Relaxed crystal structures

Gd4SbSe3 (I4/mmm), relaxed in r2SCAN+rVV10:
{"group": "I4/mmm", "cell": {"a": 5.923, "c": 11.819}, "sites": [["Gd", "4c", 0, 0.5, 0], ["Gd", "4e", 0, 0, 0.2551], ["Sb", "2a", 0, 0, 0], ["Se", "2b", 0, 0, 0.5], ["Se", "4d", 0, 0.5, 0.25]]}

La3SbSe2 (I4/mmm), relaxed in r2SCAN+rVV10:
{"group": "I4/mmm", "cell": {"a": 4.422, "c": 18.672}, "sites": [["Sb", "2a", 0, 0, 0], ["La", "2b", 0, 0, 0.5], ["La", "4e", 0, 0, 0.17], ["Se", "4e", 0, 0, 0.3333]]}

La5SbSe4 (I4/mmm), relaxed in r2SCAN+rVV10:
{"group": "I4/mmm", "cell": {"a": 4.375, "c": 30.839}, "sites": [["Sb", "2a", 0, 0, 0], ["La", "2b", 0, 0, 0.5], ["La", "4e", 0, 0, 0.1033], ["Se", "4e", 0, 0, 0.2011], ["La", "4e", 0, 0, 0.299], ["Se", "4e", 0, 0, 0.3986]]}

La5SbSe4 (I4/mmm), relaxed in PBE:
{"group": "I4/mmm", "cell": {"a": 4.393, "c": 30.96}, "sites": [["Sb", "2a", 0, 0, 0], ["La", "2b", 0, 0, 0.5], ["La", "4e", 0, 0, 0.1034], ["Se", "4e", 0, 0, 0.2012], ["La", "4e", 0, 0, 0.2991], ["Se", "4e", 0, 0, 0.3987]]}

Ba4SbSe2 (Cmmm), relaxed in r2SCAN+rVV10:
{"group": "Cmmm", "cell": {"a": 9.373, "b": 13.43, "c": 4.824}, "sites": [["Sb", "2a", 0, 0, 0], ["Ba", "4h", 0.2465, 0, 0.5], ["Ba", "4i", 0, 0.2486, 0], ["Se", "4f", 0.25, 0.25, 0.5]]}

Ac5SbSe4 (I4/mmm), relaxed in r2SCAN+rVV10:
{"group": "I4/mmm", "cell": {"a": 4.528, "c": 31.913}, "sites": [["Sb", "2a", 0, 0, 0], ["Ac", "2b", 0, 0, 0.5], ["Ac", "4e", 0, 0, 0.1028], ["Se", "4e", 0, 0, 0.201], ["Ac", "4e", 0, 0, 0.299], ["Se", "4e", 0, 0, 0.3984]]}

AcSeF (P4/nmm), relaxed in r2SCAN+rVV10:
{"group": "P4/nmm", "origin": 2, "cell": {"a": 4.32, "c": 7.188}, "sites": [["F", "2a", 0.75, 0.25, 0], ["Ac", "2c", 0.25, 0.25, 0.2183], ["Se", "2c", 0.25, 0.25, 0.6582]]}

AcSe (P63/mmc), relaxed in r2SCAN+rVV10:
{"group": "P6_3/mmc", "cell": {"a": 4.333, "c": 7.817}, "sites": [["Se", "2a", 0, 0, 0], ["Ac", "2c", "1/3", "2/3", 0.25]]}

BaSe (P63/mmc), relaxed in r2SCAN+rVV10:
{"group": "P6_3/mmc", "cell": {"a": 4.528, "c": 8.032}, "sites": [["Se", "2a", 0, 0, 0], ["Ba", "2c", "1/3", "2/3", 0.25]]}

Ac3SbSe2 (P63/mmc), relaxed in r2SCAN+rVV10:
{"group": "P6_3/mmc", "cell": {"a": 4.556, "c": 22.561}, "sites": [["Sb", "2a", 0, 0, 0], ["Ac", "2b", 0, 0, 0.25], ["Ac", "4f", "1/3", "2/3", 0.0882], ["Se", "4f", "2/3", "1/3", 0.1675]]}

Ac5SbSe4 (P63/mmc), relaxed in r2SCAN+rVV10:
{"group": "P6_3/mmc", "cell": {"a": 4.48, "c": 37.845}, "sites": [["Sb", "2a", 0, 0, 0], ["Ac", "4f", "1/3", "2/3", 0.0533], ["Se", "4f", "2/3", "1/3", 0.1021], ["Ac", "4e", 0, 0, 0.1518], ["Se", "4f", "2/3", "1/3", 0.201], ["Ac", "2c", "1/3", "2/3", 0.25]]}

La3SbSe2 (P63/mmc), relaxed in r2SCAN+rVV10:
{"group": "P6_3/mmc", "cell": {"a": 4.385, "c": 21.863}, "sites": [["Sb", "2a", 0, 0, 0], ["La", "2b", 0, 0, 0.25], ["La", "4f", "1/3", "2/3", 0.0889], ["Se", "4f", "2/3", "1/3", 0.1678]]}

Ac5SbSe4 (R-3m), relaxed in r2SCAN+rVV10:
{"group": "R-3m", "cell": {"a": 4.545, "c": 54.639}, "sites": [["Sb", "3a", 0, 0, 0], ["Ac", "3b", 0, 0, 0.5], ["Ac", "6c", 0, 0, 0.1025], ["Se", "6c", 0, 0, 0.1989], ["Ac", "6c", 0, 0, 0.297], ["Se", "6c", 0, 0, 0.4032]]}

Ac5SbSe4 (C2/m), relaxed in r2SCAN+rVV10:
{"group": "C2/m", "cell": {"a": 14.977, "b": 4.518, "c": 11.073, "beta": 119.48}, "sites": [["Sb", "2a", 0, 0, 0], ["Ac", "2c", 0, 0, 0.5], ["Ac", "4i", 0.2016, 0, 0.3078], ["Ac", "4i", 0.3951, 0, 0.1032], ["Se", "4i", 0.202, 0, 0.7945], ["Se", "4i", 0.404, 0, 0.6015]]}
